Tetragonal KMgAgTe2 from first principles

This crystal was built from CsMgAgTe2 (I-4m2; itself a constructed crystal) by replacing Cs by K.

VASP relaxed the cell in r2SCAN, with PBE PAW potentials (Mg, K_sv, Ag, Te), a 520 eV cutoff, Gaussian smearing of 0.02 eV. That geometry also served for the hybrid HSE06 (VASP).

Computing times, on virtual CPUs of a shared Intel Xeon server
Method | k-points | One run
r2SCAN (VASP) | 5×5×5 | not given
SCAN (GPAW) | 5×5×5 | 4.9 min on 2 CPUs
TASK (GPAW) | 5×5×5 | 3.4 min on 2 CPUs
r2SCAN0 (VASP) | 3×3×3 | not given
HSE06 (VASP) | 4×4×4 | not given
One run is the wall time to compute the 5-atom cell from scratch, at fixed geometry with those k-points, plus any analysis of its bands, orbitals and charges, which differs between methods. Semilocal runs correct the energies, forces and stresses of HSE06 (VASP) for a coarse k-mesh, and a single run's time leaves them out.

Spin-orbit coupling is left out of the gap, though the crystal holds Te. A mobility here is the drift mobility that phonons alone allow, with no impurities, defects or alloy disorder; a Hall mobility can be 0.6 to 2 times that. It is from the Boltzmann equation at the r2SCAN geometry, with bands fitted to a separate HSE06 run and spin–orbit coupling added. The phonons and couplings are PBEsol's, as the program for them takes no meta-GGA. The phonons are adjusted to match the speeds of sound and zone-centre vibrations of r2SCAN (VASP), and PBEsol's permittivity is lowered by a rule tuned to measured ones. In tests with r2SCAN the mobility was 0.7 to 1.2 times the highest measured one for the purest crystals (Si, Ge, GaAs and InP). Across 33 crystals this ratio was typically 1.3, as it was with PBEsol, and between 0.8 and 5 in four cases out of five. A change of under about 10% can be numerical. The HSE06 k-mesh is coarse, which can put its gap about 0.05 eV off.

Band gap (eV): r2SCAN gives 1.93, HSE06 gives 2.21
Formation energy (eV/atom): r2SCAN gives −0.896
Volume per atom (Å³): r2SCAN gives 31.09
Electron mobility at 300 K (mean over directions), in cm²/(V s): r2SCAN gives 189

In r2SCAN the gap is indirect; the valence edge is mainly Te p and Ag d. r2SCAN0 typically makes a semiconductor's gap 0.7 eV too wide. The hybrid r2SCAN0 in the program VASP disagrees on the band gap, giving 3.22 eV. TASK in the program GPAW disagrees on the band gap, giving 3.09 eV.

At 0 K, r2SCAN finds no imaginary vibration at the zone centre.

{"space_group": "I-4m2 (No. 119)", "abc_angstrom": [4.499, 4.499, 15.361], "angles": [90, 90, 90], "sites": [["Mg", "2d", 0.5, 0, 0.25], ["Ag", "2c", 0, 0.5, 0.25], ["Te", "4e", 0, 0, 0.3645], ["K", "2a", 0, 0, 0]]}